Relaxed crystal structures

MgTa2B4C (P63/mmc), relaxed in r2SCAN:
{"group": "P6_3/mmc", "cell": {"a": 3.055, "c": 19.415}, "sites": [["C", "2a", 0, 0, 0], ["Ta", "4f", "1/3", "2/3", 0.0685], ["B", "4e", 0, 0, 0.1585], ["B", "4f", "1/3", "2/3", 0.6556], ["Mg", "2c", "1/3", "2/3", 0.25]]}

Ta2Be3C4 (P63/mmc), relaxed in r2SCAN:
{"group": "P6_3/mmc", "cell": {"a": 3.101, "c": 20.488}, "sites": [["C", "2a", 0, 0, 0], ["Ta", "4f", "1/3", "2/3", 0.0649], ["C", "4f", "1/3", "2/3", 0.6255], ["Be", "4e", 0, 0, 0.166], ["C", "2b", 0, 0, 0.25], ["Be", "2d", "1/3", "2/3", 0.75]]}

TaBe2C2 (P-3m1), no spin, relaxed in r2SCAN:
{"group": "P-3m1", "cell": {"a": 3.112, "c": 10.224}, "sites": [["C", "1a", 0, 0, 0], ["Ta", "2d", "1/3", "2/3", 0.1208], ["C", "2d", "1/3", "2/3", 0.7391], ["Be", "2c", 0, 0, 0.315], ["Be", "2d", "1/3", "2/3", 0.5603], ["C", "1b", 0, 0, 0.5]]}

ReBe2BC (P63/mmc), no spin, relaxed in r2SCAN:
{"group": "P6_3/mmc", "cell": {"a": 3.006, "c": 21.259}, "sites": [["C", "2a", 0, 0, 0], ["Be", "4f", "1/3", "2/3", 0.029], ["Be", "4e", 0, 0, 0.0905], ["B", "4f", "1/3", "2/3", 0.123], ["Re", "4f", "1/3", "2/3", 0.6854], ["C", "2c", "1/3", "2/3", 0.25]]}

Re2Be4C3 (P63/mmc), relaxed in r2SCAN:
{"group": "P6_3/mmc", "cell": {"a": 2.924, "c": 20.106}, "sites": [["Be", "4f", "1/3", "2/3", 0.532], ["C", "4f", "1/3", "2/3", 0.063], ["Be", "4e", 0, 0, 0.093], ["Re", "4f", "1/3", "2/3", 0.1813], ["C", "2d", "1/3", "2/3", 0.75]]}
